Relaxed surfaces of Bi2Se3O10 (C2/c)

Miller indices refer to the conventional cell with roughly a = 15.9 Å, b = 7.4 Å, c = 8.0 Å, beta = 112.9°. A slab's termination, or an adsorbate's site, needn't be the most stable one. Unless it was free, the lattice is the bulk crystal's, which may come from another functional.

A (110) slab (8 Bi, 40 O and 12 Se atoms), relaxed in r2SCAN+rVV10:
60
Lattice="8.0412 0 0 -3.0838 8.1656 0 0 0 28.2808" pbc="T T F"
O 3.863 2.261 7.561
Se 2.927 0.885 7.967
O 1.356 1.37 8.139
O 6.762 1.514 8.931
Se 3.928 7.971 8.986
O 5.36 5.448 9.341
O -0.136 6.526 9.306
Bi 4.944 2.803 9.445
O 2.401 7.426 9.418
O 3.366 1.071 9.709
O -0.646 3.908 9.851
Se -1.184 5.457 9.998
O 2.845 3.904 10.062
Bi 0.751 1.967 10.544
O 4.86 8.048 10.451
Bi 0.987 7.636 11.155
O 5.169 1.484 11.482
Se 2.961 4.467 11.617
O -1.115 5.883 11.602
O 2.748 6.095 11.744
O 1.898 0.69 12.153
O 4.513 4.266 12.156
O -0.527 2.216 12.42
O 1.841 3.647 12.471
Se 5.975 1.857 12.981
Bi 5.111 6.66 12.988
O 6.187 0.229 13.539
Se 1.952 1.211 13.821
O 0.63 6.372 13.796
O 3.63 0.983 14.056
O -1.757 5.195 14.225
Se -0.079 4.967 14.46
O -1.84 7.971 14.485
O 3.728 5.948 14.741
Se 3.94 4.321 15.299
Bi 1.72 7.684 15.293
O 0.032 2.531 15.81
O 2.401 3.962 15.861
O 5.402 1.912 16.125
O -0.025 5.488 16.128
O 7.166 0.083 16.536
O 2.988 0.295 16.679
Se 6.954 1.711 16.664
O 4.746 4.694 16.799
Bi -2.198 6.708 17.126
Bi 1.122 4.211 17.737
O 1.971 6.295 17.83
O 7.069 2.274 18.219
Se 3.058 0.721 18.283
O 2.519 2.269 18.43
O -1.492 5.106 18.572
Bi 4.971 3.375 18.836
O 4.555 0.73 18.94
O 4.429 6.918 18.863
O -1.074 7.818 18.974
Se 2.903 6.372 19.295
O 3.152 4.664 19.35
O 0.517 4.808 20.141
Se -1.053 5.293 20.314
O 6.052 3.917 20.72

A (110) slab (12 Bi, 60 O and 18 Se atoms), relaxed in r2SCAN+rVV10 with the first 38 atoms held:
90
Lattice="8.0412 0 0 -3.0838 8.1656 0 0 0 34.9003" pbc="T T F"
O 6.068 0.086 13.439
Se 1.976 1.236 13.809
O 0.661 6.333 13.849
O 3.629 1.002 14.121
O -1.756 5.176 14.16
O -1.872 8.01 14.431
Se -0.102 4.941 14.472
O 3.847 6.092 14.842
Bi 1.777 7.703 15.273
Se 3.918 4.442 15.448
O 5.608 1.944 15.81
O 2.265 4.327 15.821
O 0.286 2.406 16.046
O -0.174 5.416 16.164
O 3.044 0.227 16.739
Se 6.968 1.77 16.72
O 7.064 0.135 16.919
O 4.682 4.753 16.941
Bi -2.243 6.708 17.217
Bi 1.033 4.251 17.683
O 2.85 2.658 17.982
O 2.149 6.206 17.96
Se 2.947 1.023 18.18
O 6.871 2.566 18.161
O -1.037 5.543 18.736
O 1.587 0.387 18.854
O 4.307 0.85 19.091
O 4.566 6.632 19.08
Se 2.913 6.517 19.452
Bi 5.054 3.256 19.627
O 2.984 4.867 20.058
Se -1.108 6.018 20.429
O 0.661 2.949 20.469
O 0.546 5.783 20.74
O 6.285 1.792 20.78
Se -0.102 1.557 21.091
O 6.17 4.626 21.051
O 3.847 2.707 21.461
O 3.831 2.18 7.486
Se 2.904 0.808 7.909
O 1.342 1.302 8.114
O 6.723 1.444 8.812
Se 3.947 7.923 8.931
O 5.378 5.401 9.331
O -0.075 6.375 9.282
Bi 4.949 2.725 9.359
O 2.431 7.338 9.365
O 3.376 0.986 9.643
O -0.702 3.807 9.951
Se -1.178 5.386 10.01
O 2.87 3.813 10.067
O 4.852 8.032 10.412
Bi 0.797 1.918 10.552
Bi 1.029 7.56 11.085
O 5.21 1.43 11.391
Se 2.948 4.405 11.615
O -1.112 5.892 11.587
O 2.771 6.039 11.707
O 1.998 0.728 12.131
O 4.458 4.182 12.241
O 1.74 3.648 12.411
O -0.485 2.023 12.461
Se 5.965 1.76 12.92
Bi 5.095 6.648 12.99
Bi 1.736 4.311 21.91
Se 3.949 1.033 21.98
O 2.359 0.77 22.439
O 5.091 7.311 22.489
O 2.373 6.776 22.659
O -0.125 2.065 22.77
O 4.06 4.92 23.194
O -0.098 5.067 23.313
Se 3.883 6.554 23.285
O 4.705 1.363 23.51
Bi 5.802 3.399 23.815
Bi 1.076 0.875 24.348
O 1.979 2.927 24.489
O 3.96 7.146 24.833
Se -0.032 5.573 24.89
O -0.508 7.152 24.95
O 6.538 1.807 25.257
Bi 4.966 0.069 25.541
O 4.4 3.621 25.535
O -1.135 4.584 25.619
O 1.453 5.558 25.569
Se 2.884 3.036 25.969
O 3.191 1.35 26.089
O 0.531 1.491 26.786
Se 7.01 1.986 26.991
O 6.083 0.613 27.415
